Relaxed structures from a DFT study of these cases:
- solid Ru(C10H14)(acac)2 (C10H14 has SMILES CC1=CCC2C=CCC1C2); molecular crystal, 4 formula units per primitive cell
- gaseous Ru(C10H14)(acac)2 (C10H14 has SMILES CC1=CCC2C=CCC1C2); 4 formula units per primitive cell

They can include metastable forms, forms that only their symmetry keeps from distorting, and reference structures, such as a clean host or a free molecule. Many lattices were held, and may come from another functional.

The crystal (RuC20H28O4), relaxed in rev-vdW-DF2 with the lattice free:
{"group": "P2_1/c", "cell": {"a": 7.721, "b": 14.884, "c": 17.58, "beta": 113.95}, "sites": [["C", "4e", 0.0224, 0.1488, 0.0451], ["C", "4e", 0.0246, 0.1199, 0.4504], ["C", "4e", 0.0374, 0.1233, 0.8865], ["C", "4e", 0.0439, 0.7148, 0.0494], ["C", "4e", 0.0733, 0.1508, 0.2762], ["C", "4e", 0.0808, 0.5981, 0.2747], ["C", "4e", 0.109, 0.2196, 0.0077], ["C", "4e", 0.1304, 0.5995, 0.6052], ["C", "4e", 0.1604, 0.6148, 0.525], ["C", "4e", 0.1976, 0.1692, 0.9562], ["C", "4e", 0.2362, 0.1327, 0.705], ["C", "4e", 0.2388, 0.7307, 0.0724], ["C", "4e", 0.2692, 0.6087, 0.2845], ["C", "4e", 0.2695, 0.1267, 0.2842], ["C", "4e", 0.277, 0.5888, 0.9123], ["C", "4e", 0.309, 0.6889, 0.5407], ["C", "4e", 0.3203, 0.6271, 0.8425], ["C", "4e", 0.4205, 0.5465, 0.3411], ["C", "4e", 0.4413, 0.1434, 0.7192], ["C", "4e", 0.4996, 0.6126, 0.8419], ["H", "4e", 0.0118, 0.6767, 0.4044], ["H", "4e", 0.0492, 0.0873, 0.5105], ["H", "4e", 0.0508, 0.5442, 0.3096], ["H", "4e", 0.07, 0.0907, 0.838], ["H", "4e", 0.0803, 0.5794, 0.0996], ["H", "4e", 0.1249, 0.0937, 0.0723], ["H", "4e", 0.1499, 0.1856, 0.6625], ["H", "4e", 0.1599, 0.1184, 0.4433], ["H", "4e", 0.179, 0.0674, 0.6764], ["H", "4e", 0.1803, 0.531, 0.8885], ["H", "4e", 0.2038, 0.6392, 0.9343], ["H", "4e", 0.2077, 0.5514, 0.5067], ["H", "4e", 0.2187, 0.1405, 0.7636], ["H", "4e", 0.2195, 0.2411, 0.5571], ["H", "4e", 0.224, 0.5498, 0.6484], ["H", "4e", 0.2674, 0.0725, 0.2414], ["H", "4e", 0.2724, 0.215, 0.9307], ["H", "4e", 0.3031, 0.1195, 0.9952], ["H", "4e", 0.325, 0.7052, 0.4822], ["H", "4e", 0.335, 0.6729, 0.0941], ["H", "4e", 0.3431, 0.1857, 0.2737], ["H", "4e", 0.3545, 0.1039, 0.3485], ["H", "4e", 0.368, 0.5013, 0.3765], ["H", "4e", 0.3957, 0.0767, 0.6053], ["H", "4e", 0.4058, 0.5662, 0.9649], ["H", "4e", 0.4491, 0.6683, 0.5867], ["H", "4e", 0.4613, 0.087, 0.1156], ["H", "4e", 0.4772, 0.5057, 0.304], ["O", "4e", 0.0682, 0.2192, 0.32], ["O", "4e", 0.184, 0.6711, 0.7875], ["O", "4e", 0.3283, 0.6681, 0.2477], ["O", "4e", 0.4553, 0.6822, 0.7118], ["Ru", "4e", 0.1764, 0.7246, 0.6772]]}

A free molecule (20 C, 28 H, 4 O and 1 Ru atoms), relaxed in rev-vdW-DF2:
53
pbc="F F F"
H 3.441 -2.007 -1.488
H 0.888 4.016 -1.807
H 1.862 -0.175 -3.996
H 1.123 -1.785 -3.987
H 2.885 -1.624 -3.715
H 2.949 -2.972 1.773
H 3.781 -1.41 1.869
H 4.238 -2.582 0.59
H -1.729 2.574 -3.429
H -1.107 4.182 -2.942
H -2.514 3.45 -2.105
H 3.716 2.558 -0.452
H 2.982 3.481 0.87
H 2.973 4.156 -0.79
H -0.304 -2.957 -0.787
H -1.422 -3.823 0.301
H 0.15 -3.262 0.914
H -3.898 -1.38 2.101
H -3.08 -0.549 3.444
H -0.867 -0.797 3.982
H 0.35 -1.464 2.872
H -4.132 -0.543 -0.009
H -3.2 0.833 -0.641
H -3.639 1.2 1.804
H -1.84 -2.653 2.536
H 0.42 1.06 2.587
H -1.432 2.13 1.373
H -1.976 -1.272 -1.359
O 0.527 -0.43 -1.764
O 1.344 -1.081 0.938
O -1.157 1.48 -1.087
O 1.441 1.425 0.202
C 2.531 -1.545 -1.105
C 0.624 3.084 -1.308
C 1.624 -1.027 -2.045
C 2.348 -1.547 0.285
C -0.638 2.543 -1.588
C 1.575 2.526 -0.436
C 1.907 -1.167 -3.521
C 3.402 -2.17 1.168
C -1.541 3.244 -2.575
C 2.886 3.236 -0.2
C -0.684 -3.001 0.244
C -2.995 -0.808 2.375
C -0.596 -0.906 2.914
C -3.16 -0.015 0.056
C -2.897 0.443 1.495
C -1.716 -1.625 2.152
C -0.425 0.444 2.26
C -1.491 1.055 1.577
C -2.025 -0.938 -0.315
C -1.349 -1.709 0.653
Ru -0.154 0.106 0.117
